Relaxed point defects in LiGaTe2 (I-42d)

Each is one defect in a periodic cell, named by the atoms that it adds and removes. Nearby atoms may have rearranged, and its site needn't be the most stable one. Unless it was free, the lattice is the bulk crystal's, which may come from another functional.

Li in place of one Te atom (Ga12Li13Te23, charge +1), relaxed in r2SCAN:
48
Lattice="-9.566 3.1887 -5.9099 -3.1887 9.566 5.9099 3.1887 9.566 -5.9099" pbc="T T T"
Li -6.394 12.997 -9.41
Li -6.737 16.45 -8.612
Li -6.321 9.453 -8.477
Te -4.647 11.74 -7.743
Te -7.975 14.304 -7.482
Te -7.831 7.446 -7.006
Li -3.297 9.648 -6.109
Li -9.393 9.5 -5.985
Ga -6.256 12.87 -5.983
Li -9.534 15.997 -5.832
Ga -6.242 5.844 -5.433
Te -7.683 11.162 -4.57
Te -1.547 11.182 -4.527
Te -4.828 7.92 -4.447
Te -4.858 14.452 -4.441
Te -7.843 17.59 -4.325
Te 1.412 7.813 -4.226
Ga -6.209 3.862 -3.539
Li -3.016 6.474 -2.964
Ga -6.259 9.581 -2.998
Ga -0.124 9.604 -2.977
Li -9.424 12.681 -2.992
Li -3.159 12.825 -3.004
Ga -6.391 15.923 -2.873
Li -3.321 19.235 -2.93
Te -4.719 4.864 -1.567
Te -7.925 8.183 -1.477
Te -11.139 11.08 -1.488
Te -4.649 11.052 -1.529
Te -1.538 14.465 -1.474
Te -1.633 1.697 -1.424
Te -1.521 8.105 -1.382
Te -7.843 14.302 -1.388
Te -4.758 17.39 -1.4
Li -0.834 18.349 -0.699
Ga -3.27 3.235 -0.09
Li -6.344 6.476 -0.015
Ga -9.563 9.621 0.045
Ga -3.153 9.591 0.046
Li -6.174 12.664 0.013
Ga -3.218 15.813 0.036
Te -1.787 4.903 1.326
Te -8.089 11.29 1.432
Te -1.611 11.12 1.523
Te -4.713 8.089 1.551
Te -4.566 14.245 1.621
Ga -3.202 6.434 2.915
Ga -3.041 12.648 3.099

Li in place of one Te atom (Ga12Li13Te23, charge +3), relaxed in r2SCAN:
48
Lattice="-9.566 3.1887 -5.9099 -3.1887 9.566 5.9099 3.1887 9.566 -5.9099" pbc="T T T"
Li -6.426 9.312 -8.94
Ga -2.825 12.118 -8.478
Li -7.679 16.995 -7.686
Te -7.721 14.193 -7.646
Te -4.831 11.038 -7.392
Te -8.094 7.71 -7.182
Ga -5.888 6.773 -6.358
Ga -6.279 12.778 -5.968
Li -9.52 15.606 -5.956
Li -3.092 9.433 -5.855
Ga 0.037 12.659 -5.867
Te -7.777 17.386 -4.561
Te -7.802 11.192 -4.532
Te -4.699 14.261 -4.519
Te 1.494 7.832 -4.365
Te -1.442 11.097 -4.417
Te -4.826 7.874 -4.328
Li -8.807 7.041 -4.162
Ga -6.161 15.878 -3.103
Ga 0.044 9.513 -2.967
Ga -6.345 9.65 -3.023
Li -9.555 12.678 -3.036
Li -3.062 6.214 -2.929
Li -3.098 12.695 -2.919
Li -3.129 19.048 -2.934
Te -7.902 14.447 -1.669
Te -7.965 8.055 -1.65
Te -4.76 4.517 -1.509
Te -1.634 8.109 -1.524
Te -11.118 11.039 -1.513
Te -4.806 11.07 -1.484
Te -1.465 14.382 -1.463
Te -4.708 17.328 -1.481
Te -1.554 1.624 -1.422
Li -6.381 6.324 -0.174
Ga -9.543 9.518 -0.052
Li -0.059 6.547 -0.028
Ga -3.241 9.543 -0.034
Li -6.35 12.845 -0.043
Ga -3.115 15.833 0.003
Li -0.141 18.886 -0.05
Te -1.759 4.863 1.408
Te -4.747 7.931 1.386
Te -7.981 11.081 1.362
Te -1.708 11.045 1.476
Te -4.607 14.254 1.48
Ga -3.277 6.447 2.927
Ga -3.19 12.608 2.922

Li in place of one Te atom (Ga12Li13Te23, charge -1), relaxed in r2SCAN:
48
Lattice="-9.566 3.1887 -5.9099 -3.1887 9.566 5.9099 3.1887 9.566 -5.9099" pbc="T T T"
Li -6.116 12.656 -8.868
Li -6.3 9.517 -8.788
Te -7.976 7.934 -7.418
Te -7.833 14.182 -7.395
Te -4.702 11.158 -7.208
Li -9.518 9.609 -5.967
Li -9.481 15.975 -5.926
Li -3.215 9.334 -5.764
Ga -6.298 12.595 -5.759
Ga -6.937 5.896 -5.704
Te -5.109 7.813 -4.48
Te 1.542 8.019 -4.465
Te -1.444 11.178 -4.493
Te -4.843 14.354 -4.445
Te -7.796 17.541 -4.425
Te -7.898 11.151 -4.314
Ga -6.736 3.616 -3.205
Li -3.231 6.464 -3.026
Ga -6.304 9.504 -2.964
Ga 0.009 9.614 -2.99
Li -3.149 12.757 -2.984
Li -9.502 6.483 -2.919
Li -9.487 12.88 -2.895
Ga -6.36 15.896 -2.915
Te -1.564 1.826 -1.567
Te -4.76 4.714 -1.565
Te -4.695 17.489 -1.555
Te -1.565 8.127 -1.513
Te -11.057 11.062 -1.477
Te -4.755 11.071 -1.494
Te -1.506 14.484 -1.526
Te -7.901 8.087 -1.407
Te -7.96 14.549 -1.404
Ga -3.195 3.271 -0.085
Li -6.444 12.733 -0.073
Ga -3.16 15.949 -0.112
Li -6.258 6.361 -0.001
Ga -3.125 9.645 -0.019
Ga -9.471 9.602 0.075
Te -1.643 4.793 1.447
Te -4.676 14.418 1.359
Te -4.585 8.024 1.475
Te -1.659 11.238 1.474
Te -8.176 11.307 1.531
Ga -3.088 6.426 2.928
Li -6.361 9.697 2.852
Ga -3.146 12.942 2.898
Li -3.295 9.525 5.594

Li in place of one Te atom (Ga12Li13Te23, charge +2, atomic moments summing to 0.6 μB), relaxed in r2SCAN:
48
Lattice="-9.566 3.1887 -5.9099 -3.1887 9.566 5.9099 3.1887 9.566 -5.9099" pbc="T T T"
Li -6.494 9.333 -8.922
Ga -2.832 12.117 -8.365
Li -7.403 16.798 -7.755
Te -7.826 14.101 -7.53
Te -8.155 7.731 -7.265
Te -4.835 10.977 -7.305
Ga -5.526 7.32 -6.944
Ga -6.321 12.697 -5.914
Ga -6.415 19.077 -5.877
Ga 0.102 12.647 -5.833
Li -3.257 9.225 -5.646
Te -4.699 14.226 -4.564
Te -7.854 11.133 -4.468
Te -7.802 17.354 -4.48
Li -8.139 7.47 -4.392
Te 1.486 7.854 -4.414
Te -1.445 11.07 -4.437
Te -5.251 7.63 -4.254
Li -3.161 6.272 -3.059
Ga -6.197 15.734 -3.077
Ga 0.003 9.47 -2.972
Li -9.564 12.713 -2.999
Ga -6.326 9.656 -2.944
Li -3.089 12.691 -2.947
Li -3.18 19.009 -2.93
Te -1.713 8.078 -1.561
Te -7.932 14.433 -1.623
Te -1.582 1.62 -1.478
Te -4.704 4.515 -1.461
Te -7.947 8.105 -1.493
Te -11.125 11.044 -1.469
Te -4.795 11.115 -1.454
Te -1.482 14.399 -1.5
Te -4.793 17.304 -1.482
Li -6.332 6.319 -0.151
Li -0.067 6.526 -0.143
Li -0.137 18.959 -0.061
Ga -3.242 9.554 -0.023
Li 0.004 12.488 -0.035
Li -6.416 12.825 -0.02
Ga -3.139 15.848 -0.043
Te -4.704 7.91 1.418
Te -8.046 11.097 1.436
Te -4.65 14.273 1.417
Te -1.627 4.791 1.466
Te -1.722 11.067 1.48
Ga -3.184 6.404 2.914
Ga -3.224 12.667 2.899

Ga in place of one Te atom (Ga13Li12Te23, charge +1), relaxed in r2SCAN:
48
Lattice="-9.566 3.1887 -5.9099 -3.1887 9.566 5.9099 3.1887 9.566 -5.9099" pbc="T T T"
Li -6.315 9.543 -8.954
Ga -3.273 12.668 -8.613
Li -6.786 16.289 -8.385
Te -8.017 7.929 -7.527
Te -7.956 14.112 -7.368
Te -4.8 11.106 -7.253
Ga -6.455 6.391 -6.17
Li -3.144 9.43 -5.795
Ga -6.366 12.679 -5.843
Ga 0.035 12.746 -5.823
Ga -7.046 4.72 -4.454
Te -4.835 14.304 -4.461
Te -7.805 17.537 -4.517
Te -4.989 7.813 -4.445
Te 1.436 7.908 -4.396
Te -7.887 11.098 -4.427
Te -1.462 11.136 -4.401
Li -9.56 12.777 -3.057
Ga -6.289 15.973 -3.052
Li -3.209 6.288 -2.982
Ga -6.369 9.523 -2.996
Ga -0.043 9.507 -2.933
Li -3.145 12.755 -2.94
Te -7.948 14.513 -1.65
Te -1.554 1.774 -1.45
Te -1.663 8.034 -1.495
Te -4.789 11.027 -1.543
Te -11.096 11.117 -1.485
Te -1.544 14.486 -1.486
Te -4.746 17.456 -1.527
Te -4.754 4.622 -1.398
Te -7.906 8.095 -1.422
Li -6.403 12.776 -0.154
Li -0.309 18.871 -0.239
Li -0.009 6.381 -0.055
Li -6.322 6.366 0.033
Ga -9.52 9.623 0.005
Ga -3.22 9.562 -0.033
Li 0.015 12.721 -0.028
Ga -3.204 15.925 -0.048
Te -1.727 11.165 1.42
Te -4.728 14.321 1.373
Te -1.685 4.845 1.49
Te -4.694 8.026 1.505
Te -8.128 11.313 1.463
Li -6.387 9.685 2.945
Ga -3.219 12.774 2.855
Ga -3.186 6.454 2.954

Ga in place of one Te atom (Ga13Li12Te23, charge +3), relaxed in r2SCAN:
48
Lattice="-9.566 3.1887 -5.9099 -3.1887 9.566 5.9099 3.1887 9.566 -5.9099" pbc="T T T"
Li -6.42 9.488 -8.958
Li -6.538 16.074 -8.77
Ga -2.882 12.248 -8.287
Te -8.128 7.942 -7.412
Te -7.954 14.221 -7.411
Te -4.921 11.153 -7.314
Ga -6.152 6.853 -6.3
Li -3.227 15.983 -5.874
Ga -6.439 19.035 -5.909
Ga -6.413 12.815 -5.844
Li -3.227 9.526 -5.741
Te -7.9 11.186 -4.445
Te -1.455 11.197 -4.414
Te -4.808 14.3 -4.412
Te -7.868 17.46 -4.426
Te -4.973 7.893 -4.306
Te 1.423 7.937 -4.348
Li -9.644 12.751 -3.053
Li -3.158 6.279 -2.964
Ga -6.213 15.984 -3.04
Ga -6.445 9.642 -2.942
Ga -0.049 9.564 -2.923
Li -3.116 12.748 -2.88
Li -3.126 19.14 -2.844
Te -8.038 14.521 -1.579
Te -7.982 8.094 -1.48
Te -1.708 8.111 -1.516
Te -4.834 11.094 -1.495
Te -1.588 1.797 -1.447
Te -4.811 4.666 -1.404
Te -11.138 11.117 -1.383
Te -1.567 14.532 -1.436
Te -4.83 17.479 -1.426
Li -0.002 12.73 -0.066
Li -6.352 12.84 -0.065
Li -0.333 18.967 -0.116
Li -0.09 6.527 -0.024
Ga -3.252 9.604 -0.025
Ga -3.209 15.972 0.009
Ga -3.133 3.246 0.106
Ga -9.912 13.328 0.418
Te -8.108 11.186 1.446
Te -1.718 11.17 1.419
Te -4.693 14.344 1.433
Te -1.682 4.912 1.501
Te -4.722 8.036 1.485
Ga -3.266 6.443 2.937
Ga -3.211 12.73 2.855

Ga in place of one Te atom (Ga13Li12Te23, charge -1), relaxed in r2SCAN:
48
Lattice="-9.566 3.1887 -5.9099 -3.1887 9.566 5.9099 3.1887 9.566 -5.9099" pbc="T T T"
Li -6.31 9.543 -8.839
Ga -3.555 13.028 -8.77
Li -6.465 16.107 -8.705
Te -7.936 7.882 -7.379
Te -7.861 14.157 -7.416
Te -4.741 11.165 -7.254
Li -9.501 15.902 -5.981
Li -9.502 9.59 -5.932
Ga -6.333 12.648 -5.851
Li -3.126 9.478 -5.838
Ga -6.541 6.197 -5.743
Ga -7.882 4.209 -4.937
Te -4.845 14.337 -4.467
Te -7.832 17.51 -4.467
Te 1.494 7.901 -4.434
Te -4.917 7.952 -4.429
Te -1.417 11.146 -4.437
Te -7.875 11.164 -4.339
Ga 0.045 9.542 -2.973
Li -3.157 12.739 -2.985
Ga -6.336 15.922 -2.977
Li -3.21 6.391 -2.946
Ga -6.309 9.562 -2.948
Li -9.518 12.832 -2.883
Te -1.609 1.733 -1.58
Te -4.758 4.649 -1.473
Te -1.565 8.098 -1.471
Te -11.148 11.022 -1.529
Te -4.754 11.08 -1.45
Te -1.57 14.45 -1.5
Te -7.914 14.531 -1.458
Te -4.721 17.454 -1.544
Te -7.9 8.105 -1.424
Li -0.245 18.925 -0.254
Ga -3.162 3.196 -0.042
Li -6.282 6.365 0.003
Ga -9.55 9.596 0.023
Ga -3.14 9.603 0.01
Li -6.437 12.731 -0.016
Ga -3.204 15.926 -0.031
Te -1.667 4.801 1.444
Te -4.691 14.341 1.441
Te -4.645 8.017 1.482
Te -1.654 11.201 1.483
Te -8.295 11.349 1.474
Li -6.468 9.7 2.805
Ga -3.172 6.367 2.916
Ga -3.145 12.832 2.951

Ga in place of one Te atom (Ga13Li12Te23, charge -3), relaxed in r2SCAN:
48
Lattice="-9.566 3.1887 -5.9099 -3.1887 9.566 5.9099 3.1887 9.566 -5.9099" pbc="T T T"
Li -6.341 9.512 -8.851
Te -7.93 7.818 -7.402
Te -4.749 11.204 -7.389
Te -7.968 14.224 -7.433
Ga -6.349 12.712 -5.987
Li -3.264 9.486 -5.867
Ga -6.51 6.088 -5.796
Li 2.681 9.822 -5.561
Ga -7.888 4.409 -4.613
Te -4.819 14.373 -4.582
Te -1.482 11.093 -4.485
Te -7.892 11.188 -4.467
Te -7.796 17.593 -4.511
Te 1.385 7.849 -4.357
Te -4.972 7.917 -4.412
Li -9.565 6.133 -3.317
Ga -6.358 3.209 -3.153
Ga -6.302 15.945 -3.056
Ga -6.403 9.576 -2.994
Li -3.1 12.819 -3.015
Li -3.232 6.372 -2.914
Ga -0.056 9.522 -2.933
Li -9.559 12.821 -2.87
Li -3.021 18.857 -2.934
Te -1.618 1.653 -1.607
Te -8.19 8.248 -1.594
Te -4.787 11.109 -1.565
Te -7.862 14.519 -1.563
Te -4.81 4.615 -1.505
Te -1.562 14.563 -1.54
Te -4.781 17.401 -1.454
Te -1.632 8.087 -1.416
Te -10.986 11.922 -0.668
Li -6.419 6.509 -0.213
Ga -3.164 3.166 -0.086
Li -0.033 12.821 -0.079
Li -0.032 6.241 0.002
Ga -3.3 9.589 -0.002
Li -6.44 12.698 -0.017
Ga -3.228 15.818 -0.025
Ga -9.504 9.859 0.134
Te -1.746 4.649 1.445
Te -4.63 7.877 1.374
Te -1.711 11.162 1.431
Te -4.735 14.291 1.49
Te -7.808 11.011 1.703
Ga -3.156 12.762 2.954
Ga -2.68 6.705 3.171

Ga in place of one Te atom (Ga13Li12Te23, charge +2, atomic moments summing to 0.6 μB), relaxed in r2SCAN:
48
Lattice="-9.566 3.1887 -5.9099 -3.1887 9.566 5.9099 3.1887 9.566 -5.9099" pbc="T T T"
Li -6.346 9.512 -8.959
Ga -3.104 12.522 -8.534
Li -6.745 16.237 -8.483
Te -8.082 7.922 -7.494
Te -7.982 14.142 -7.372
Te -4.859 11.144 -7.297
Ga -6.324 6.567 -6.24
Li -3.147 9.477 -5.816
Ga -6.401 12.73 -5.842
Ga 0.065 12.737 -5.82
Li -3.188 15.953 -5.832
Ga -6.757 4.728 -4.456
Te -7.825 17.512 -4.491
Te -4.969 7.847 -4.402
Te 1.431 7.9 -4.387
Te -7.895 11.111 -4.439
Te -1.456 11.149 -4.411
Te -4.853 14.29 -4.423
Li -9.598 12.757 -3.059
Li -3.177 6.271 -2.97
Ga -6.406 9.561 -2.965
Ga -6.28 15.98 -3.034
Ga -0.044 9.508 -2.939
Li -3.134 12.74 -2.928
Te -7.983 14.494 -1.634
Te -1.589 1.758 -1.485
Te -1.681 8.05 -1.511
Te -4.793 11.034 -1.537
Te -11.12 11.103 -1.485
Te -1.563 14.481 -1.485
Te -4.77 17.454 -1.497
Te -4.785 4.652 -1.367
Te -7.931 8.085 -1.428
Li -6.377 12.782 -0.151
Li -0.325 18.874 -0.24
Li -0.046 6.43 -0.047
Ga -9.575 9.583 -0.013
Ga -3.233 9.559 -0.032
Li 0 12.729 -0.043
Ga -3.203 15.922 -0.04
Te -1.721 11.158 1.403
Te -8.113 11.275 1.426
Te -4.724 14.317 1.38
Te -1.691 4.863 1.474
Te -4.701 8.019 1.5
Ga -3.228 12.732 2.83
Ga -3.208 6.441 2.958
Li -6.383 9.637 2.95

Ga in place of one Te atom (Ga13Li12Te23, charge -2, atomic moments summing to 0.4 μB), loosely relaxed in r2SCAN:
48
Lattice="-9.566 3.1887 -5.9099 -3.1887 9.566 5.9099 3.1887 9.566 -5.9099" pbc="T T T"
Li -6.311 9.541 -8.839
Te -7.956 7.918 -7.387
Te -4.721 11.212 -7.357
Te -7.891 14.219 -7.378
Li -3.164 9.538 -5.873
Li -9.52 9.594 -5.907
Ga -6.297 12.681 -5.914
Li -9.522 15.935 -5.926
Ga -6.639 6.216 -5.655
Ga -8.134 4.521 -4.661
Te -4.823 14.342 -4.467
Te 1.487 7.922 -4.406
Te -4.91 7.981 -4.446
Te -7.844 11.202 -4.373
Te -1.422 11.162 -4.431
Te -7.81 17.512 -4.447
Ga -6.585 3.35 -3.158
Li -9.535 6.301 -3.097
Ga -6.327 9.556 -2.961
Li -3.141 12.756 -2.962
Li -3.228 6.404 -2.929
Ga 0.05 9.578 -2.942
Li -9.514 12.83 -2.859
Ga -6.348 15.883 -2.941
Te -1.64 1.75 -1.574
Te -4.797 4.631 -1.527
Te -7.987 8.069 -1.54
Te -1.572 8.12 -1.458
Te -4.772 11.081 -1.454
Te -1.563 14.488 -1.467
Te -4.739 17.437 -1.498
Te -11.165 11.132 -1.382
Te -7.971 14.558 -1.411
Li -6.335 6.374 -0.086
Li -0.271 19.089 -0.103
Ga -3.18 3.253 -0.04
Ga -9.511 9.581 0.02
Ga -3.164 9.61 0.022
Li -6.468 12.739 -0.017
Ga -3.215 15.933 0.016
Te -1.658 4.798 1.486
Te -4.625 7.955 1.459
Te -8.069 11.119 1.524
Te -1.681 11.2 1.509
Te -4.714 14.337 1.459
Li -6.352 9.533 2.89
Ga -3.098 6.412 2.984
Ga -3.165 12.842 2.98

Ga in place of one Te atom (Ga13Li12Te23, charge -4, atomic moments summing to 0.6 μB), relaxed in r2SCAN:
48
Lattice="-9.566 3.1887 -5.9099 -3.1887 9.566 5.9099 3.1887 9.566 -5.9099" pbc="T T T"
Li -6.311 9.461 -8.923
Te -4.782 11.215 -7.452
Te -7.927 7.836 -7.418
Te -7.993 14.185 -7.391
Li -3.17 9.575 -5.999
Ga -6.368 12.651 -5.959
Ga -6.466 6.138 -5.785
Li 2.598 9.983 -5.45
Ga -7.939 4.59 -4.568
Te -4.818 7.968 -4.557
Te -1.461 11.118 -4.482
Te -4.842 14.304 -4.54
Te -7.784 17.515 -4.549
Te 1.38 7.864 -4.368
Te -7.885 11.116 -4.405
Ga -6.39 3.237 -3.246
Li -9.559 6.195 -3.22
Ga -6.355 15.908 -3.052
Ga -6.338 9.427 -3.029
Li -3.114 12.773 -2.969
Li -3.091 18.964 -3
Li -3.251 6.374 -2.941
Ga -0.072 9.506 -2.921
Li -9.602 12.83 -2.848
Te -1.658 1.696 -1.591
Te -7.944 7.95 -1.642
Te -4.795 11.034 -1.56
Te -4.821 4.622 -1.521
Te -7.864 14.462 -1.523
Te -1.562 14.557 -1.521
Te -4.761 17.379 -1.513
Te -1.642 8.058 -1.405
Te -11.121 12.198 -0.644
Ga -9.641 9.843 -0.207
Ga -3.147 3.249 -0.072
Li -6.302 6.423 -0.07
Li -0.037 12.817 -0.052
Li -0.023 6.227 0.028
Ga -3.303 9.561 0.031
Li -6.439 12.636 0.006
Ga -3.235 15.828 -0.03
Te -1.716 11.177 1.419
Te -1.739 4.699 1.517
Te -4.578 7.896 1.505
Te -4.737 14.284 1.482
Te -7.947 10.982 1.573
Ga -3.159 12.759 2.966
Ga -2.596 6.75 3.37

Ga in place of one Li atom (Ga25Li23Te48, charge +2), relaxed in r2SCAN:
96
Lattice="-9.566 -9.566 -5.9099 -9.566 9.566 5.9099 -6.3773 6.3773 -11.8198" pbc="T T T"
Te -14.302 -1.672 -16.248
Li -15.984 0.022 -14.74
Te -14.365 1.681 -13.26
Te -20.804 1.755 -13.291
Te -14.38 -4.726 -13.22
Ga -9.577 3.175 -11.911
Li -12.742 0.018 -11.767
Ga -15.974 3.159 -11.779
Li -12.798 6.313 -11.764
Li -19.115 6.377 -11.795
Te -11.05 -4.843 -10.302
Te -14.439 -1.61 -10.304
Te -17.44 1.56 -10.314
Te -10.982 1.646 -10.317
Te -14.484 4.737 -10.302
Te -20.832 4.785 -10.314
Te -8.027 4.828 -10.343
Te -11.064 7.941 -10.315
Te -17.421 7.961 -10.308
Li -12.732 -3.208 -8.838
Ga -15.933 -0.012 -8.842
Ga -9.54 -0.014 -8.846
Li -19.123 3.159 -8.839
Li -12.733 3.185 -8.845
Li -6.346 3.155 -8.815
Ga -22.331 6.262 -8.77
Ga -15.944 6.356 -8.838
Ga -9.554 6.467 -8.772
Li -19.148 9.499 -8.83
Li -12.785 9.567 -8.847
Te -11.097 -7.939 -7.368
Te -17.521 -1.517 -7.381
Te -11.155 -1.481 -7.383
Te -14.329 1.474 -7.389
Te -7.968 1.478 -7.367
Te -17.546 4.873 -7.37
Te -11.11 4.887 -7.386
Te -20.778 7.822 -7.351
Te -14.333 7.833 -7.379
Te -17.523 11.249 -7.397
Te -7.94 7.891 -7.312
Li -9.578 -3.185 -5.906
Ga -12.747 0.001 -5.899
Ga -6.376 -0.021 -5.894
Li -3.186 3.136 -5.866
Li -15.912 3.18 -5.927
Li -9.557 3.172 -5.881
Ga -19.138 6.334 -5.888
Ga -12.734 6.369 -5.897
Li -15.935 9.528 -5.909
Li -9.615 9.597 -5.891
Ga -15.942 15.923 -5.9
Ga -6.378 6.365 -5.824
Ga -12.769 12.734 -5.789
Te -17.613 1.539 -4.47
Te -11.271 -4.776 -4.393
Te -14.238 -1.607 -4.432
Te -7.879 -1.602 -4.42
Te -11.256 1.572 -4.409
Te -4.905 1.57 -4.402
Te -14.215 4.758 -4.44
Te -7.87 4.761 -4.383
Te -17.66 7.95 -4.437
Te -11.263 7.961 -4.415
Te -14.268 11.129 -4.397
Li -3.216 -0.059 -2.976
Li -15.904 0.02 -2.974
Ga -19.023 3.164 -3.013
Ga -12.727 3.186 -2.958
Li -15.924 6.366 -2.981
Ga -12.769 -3.159 -2.917
Ga -6.435 -3.213 -2.941
Li -9.562 -0.007 -2.912
Ga -6.392 3.148 -2.922
Li -9.58 6.358 -2.925
Ga -12.756 9.523 -2.926
Te -4.812 -1.708 -1.492
Te -14.331 1.675 -1.482
Te -4.72 4.599 -1.476
Te -17.54 4.666 -1.475
Te -14.364 8.054 -1.458
Te -11.174 11.035 -1.477
Te -11.163 -1.714 -1.441
Te -7.968 1.694 -1.415
Te -11.175 4.666 -1.446
Ga -15.936 3.163 -0.077
Ga -9.584 3.184 0.024
Li -12.836 6.293 0.034
Li -6.345 6.343 -0.008
Ga -9.567 9.538 -0.049
Ga -3.194 3.18 0.106
Te -11.095 7.973 1.428
Te -14.538 4.677 1.543
Te -8.088 4.81 1.498
Ga -9.658 6.373 2.886
Te -8.028 7.906 4.45

One interstitial Li atom (Ga24Li25Te48, charge +1), relaxed in r2SCAN:
97
Lattice="-9.566 -9.566 -5.9099 -9.566 9.566 5.9099 -6.3773 6.3773 -11.8198" pbc="T T T"
Te -14.252 -1.563 -16.274
Li -15.951 0.011 -14.771
Te -14.342 -4.657 -13.292
Te -20.726 1.702 -13.305
Te -14.346 1.707 -13.299
Ga -15.955 -3.174 -11.817
Li -19.135 0.007 -11.821
Li -12.803 -0.017 -11.825
Ga -15.947 3.19 -11.823
Ga -9.565 3.28 -11.827
Te -20.839 4.788 -10.362
Te -14.456 4.783 -10.351
Te -17.409 7.952 -10.377
Te -11.065 -4.79 -10.333
Te -14.466 -1.598 -10.335
Te -17.424 1.595 -10.347
Te -11.04 1.61 -10.324
Te -8.077 4.805 -10.322
Te -11.053 7.974 -10.346
Li -19.134 9.567 -9.03
Li -12.768 -3.189 -8.862
Ga -15.947 0.003 -8.864
Li -19.132 3.185 -8.88
Li -6.369 3.202 -8.862
Ga -22.382 6.351 -8.944
Ga -15.925 6.383 -8.877
Ga -9.577 6.403 -8.851
Li -12.751 9.563 -8.865
Ga -9.566 0.003 -8.756
Li -12.785 3.213 -8.842
Te -11.167 -7.86 -7.389
Te -17.542 -1.483 -7.395
Te -11.18 -1.492 -7.363
Te -14.346 1.48 -7.39
Te -7.964 1.509 -7.363
Te -17.515 4.878 -7.403
Te -11.161 4.902 -7.388
Te -20.713 7.828 -7.422
Te -14.351 7.866 -7.391
Te -7.972 7.876 -7.387
Te -17.554 11.323 -7.427
Li -19.121 9.578 -6.016
Li -9.575 -9.554 -5.917
Li -15.942 -3.181 -5.921
Li -9.568 -3.195 -5.894
Ga -19.129 0.013 -5.931
Ga -12.773 0.011 -5.884
Ga -6.366 0.005 -5.895
Li -15.934 3.177 -5.907
Li -9.581 3.207 -5.893
Ga -19.133 6.299 -5.922
Ga -12.757 6.384 -5.911
Li -15.9 9.601 -5.927
Ga -12.752 12.747 -5.929
Te -11.277 -4.784 -4.432
Te -14.246 -1.598 -4.427
Te -7.865 -1.582 -4.432
Te -17.652 1.593 -4.438
Te -11.274 1.599 -4.428
Te -4.887 1.604 -4.431
Te -14.238 4.784 -4.445
Te -7.857 4.787 -4.436
Te -17.656 7.966 -4.417
Te -11.275 7.979 -4.442
Te -14.236 11.183 -4.429
Ga -12.754 -3.189 -2.956
Ga -6.393 -3.188 -2.964
Li -15.945 0.005 -2.961
Li -9.573 0.005 -2.954
Li -3.186 0.009 -2.96
Ga -19.135 3.174 -2.956
Ga -12.755 3.199 -2.962
Ga -6.372 3.199 -2.955
Li -9.569 6.385 -2.967
Ga -12.75 9.576 -2.965
Li -15.911 6.359 -2.942
Te -11.158 -1.709 -1.484
Te -4.808 -1.681 -1.489
Te -14.348 1.715 -1.489
Te -7.967 1.708 -1.491
Te -17.555 4.683 -1.494
Te -11.163 4.681 -1.488
Te -4.781 4.676 -1.476
Te -14.356 8.102 -1.489
Te -11.16 11.061 -1.493
Li -12.756 -0.001 -0.028
Li -6.39 0.018 0.005
Ga -15.943 3.204 -0.034
Ga -9.568 3.188 -0.034
Ga -3.192 3.191 0.001
Li -12.758 6.391 -0.028
Li -12.755 12.749 -0.012
Te -14.479 4.811 1.444
Te -8.072 4.766 1.457
Te -11.055 7.982 1.456
Ga -9.505 6.423 2.871
Te -7.981 7.869 4.432
